Computed properties of Zr2GaP (Cmcm)

The starting structure is a guess, made by putting other elements into another crystal's structure, and relaxing or resizing it with learned potentials.

How was it computed?
The DFT code relaxed the cell in r2SCAN, with the DFT code's soft PAW datasets, plane waves to 500 eV, Gaussian smearing of 0.1 eV. A copy was also relaxed with the hybrid HSE06 and PBEsol.

Computing times, on virtual CPUs of a shared AMD EPYC server
Method | k-points | One run
r2SCAN | 10×11×10 | 2.3 min on 1 CPU
PBEsol | 10×11×10 | 98 s on 1 CPU
r2SCAN+SOC | 10×11×10 | 2.1 min on 4 CPUs
HSE06 | 8×9×8 | 49 s on 12 CPUs
One run is the wall time to compute the 8-atom cell from scratch, at fixed geometry with those k-points, plus any analysis of its bands, orbitals and charges, which differs between methods.

The formation energy's elemental references include orthorhombic P. HSE06 tends to make a metal's bands too wide and its moments too large, so a GGA is often nearer to measurement. The density of states is a broadened average over interpolated bands, and can be 20% or more from the value at the Fermi level itself.

Where are the atoms?
The crystal is orthorhombic (Cmcm). Its primitive cell in JSON:
{"lattice_angstrom": [[3.8577, 0.0, 0.0], [0.0, 0.0, 3.8074], [1.9289, -10.3273, 0.0]], "species": ["P", "P", "Ga", "Ga", "Zr", "Zr", "Zr", "Zr"], "fractional": [[0.1892, 0.75, 0.6217], [0.8108, 0.25, 0.3783], [0.4569, 0.75, 0.0861], [0.5431, 0.25, 0.9139], [0.0674, 0.75, 0.8653], [0.9326, 0.25, 0.1347], [0.313, 0.75, 0.3739], [0.687, 0.25, 0.6261]]}

What does the calculation predict?
Formation energy (eV/atom): r2SCAN gives −1.151, HSE06 gives −1.154, PBEsol gives −1.088
Volume per atom (Å³): r2SCAN gives 18.96, HSE06 gives 18.78, PBEsol gives 18.42
Bulk modulus (GPa): PBEsol gives 132
Density of states at E_F (states/eV per atom): r2SCAN gives 0.39, HSE06 gives 0.32, PBEsol gives 0.42
Shear modulus (GPa): PBEsol gives 62
Debye temperature from elasticity (K): PBEsol gives 392

It has no band gap in r2SCAN, and the states at the Fermi level are mainly Zr d. It has none in HSE06 either.

What is known of its stability?
At 0 K, r2SCAN finds no imaginary vibration at the zone centre.